Relaxed point defects in Ba6La2Fe4O15 (Cc)

Each is one defect in a periodic cell, named by the atoms that it adds and removes. Nearby atoms may have rearranged, and its site needn't be the most stable one. Unless it was free, the lattice is the bulk crystal's, which may come from another functional.

One interstitial B atom (BBa24Fe16La8O60, net moment 41 μB), relaxed in r2SCAN+U with the lattice free:
109
Lattice="12.0213 -0.0307 0.0629 5.9719 10.2472 7.1511 -23.9897 -20.5404 -0.0164" pbc="T T T"
Ba -11.998 -13.688 0.122
Ba 0.018 0.075 0.112
Ba -5.893 -10.12 0.16
Ba 5.981 -3.283 0.224
O -19.481 -18.084 1.048
La -8.565 -15.687 1.045
La -12.079 -9.802 1.143
La -2.593 -5.236 1.064
O -0.036 -5.126 1.117
O -16.375 -18.244 1.2
Ba -15.307 -15.789 1.204
O 1.49 -7.871 1.184
O -1.559 -7.621 1.186
Ba 2.603 -5.427 1.22
La 6.006 0.436 1.179
O -18.167 -15.372 1.31
O -5.476 -12.356 1.512
O 0.414 -2.038 1.578
O -7.897 -9.554 1.687
O 1.694 1.01 1.811
O 10.203 0.54 1.972
Ba -9.296 -12.042 2.238
Ba -6.173 -6.403 2.167
O -4.523 -4.346 2.188
O -10.484 -14.54 2.276
Ba -14.805 -12.212 2.347
O -11.999 -12.063 2.296
Ba -3.238 -1.775 2.319
Ba -11.844 -17.06 2.429
O -13.359 -14.619 2.446
Fe -17.872 -13.886 2.443
Fe -9.253 -8.514 2.406
Fe -2.666 -8.492 2.427
Fe 0.05 -3.672 2.383
Ba 3.143 -1.8 2.357
O 5.991 -1.591 2.355
Fe 3.245 1.837 2.373
O 4.496 -4.22 2.511
Fe 8.857 1.675 2.536
O -4.743 -9.031 2.608
O -1.647 -3.883 3.111
O 2.937 3.496 3.134
O -13.677 -9.794 3.216
O -10.456 -9.646 3.302
Fe -11.927 -13.753 3.381
Fe -6.017 -3.347 3.438
O 4.34 0.748 3.446
O -16.379 -14.404 3.504
O -8.794 -7.015 3.463
O 9.379 3.183 3.545
O -7.32 -13.559 3.596
O 1.443 -4.157 3.571
O 7.588 0.718 3.558
Ba -6.304 -10.869 3.681
Ba 0.009 -0.156 3.703
Ba 6.122 3.33 3.73
B -4.704 -8.261 3.752
O -3.724 -7.294 3.759
Ba 0.145 -6.814 3.904
O -13.508 -12.813 4.644
O -10.472 -12.705 4.647
La -12.031 -10.76 4.696
La -8.646 -4.87 4.698
Ba -3.411 -4.866 4.717
O -4.517 -2.424 4.662
O 4.368 -2.385 4.681
Ba 2.736 5.493 4.656
O -5.583 -8.379 4.806
La 5.945 -0.467 4.768
O 12.026 5.122 4.778
La 9.477 5.255 4.789
O -6.195 -5.233 4.91
O 0.386 1.959 5.14
O -16.409 -11.41 5.308
O 1.525 -1.231 5.499
O -1.786 -0.769 5.538
O -7.91 -10.881 5.593
O -12.007 -8.686 5.85
O -10.472 -6.003 5.941
Ba 3.192 1.899 5.86
Fe 0.122 3.635 5.897
O 7.483 4.148 5.92
O 4.608 4.222 5.946
Fe 9.183 8.406 5.918
Ba -9.246 -8.564 5.967
Ba -14.702 -8.526 5.996
Fe -5.924 -6.758 5.973
O -1.486 -6.011 5.986
Fe -3.267 -1.785 5.993
O 5.955 1.667 6.046
Ba 8.85 1.679 6.045
Ba 6.16 6.662 6.001
Fe 14.742 8.463 6.019
Fe 3.176 -1.847 6.056
Ba 0.082 -3.582 6.17
O -8.876 -3.49 6.848
O 8.93 6.786 6.788
O -4.547 -0.759 6.934
O 10.527 3.804 6.887
Fe -11.958 -6.874 7.019
O -4.411 -6.458 7.03
O -2.807 -3.299 7.022
O 4.191 -0.583 7.019
Fe 6.016 3.4 7.003
O 1.595 3.891 7.049
O 3.287 7.011 6.971
O 13.454 9.417 6.99
O 10.271 9.554 6.953
O -7.363 -6.986 7.078
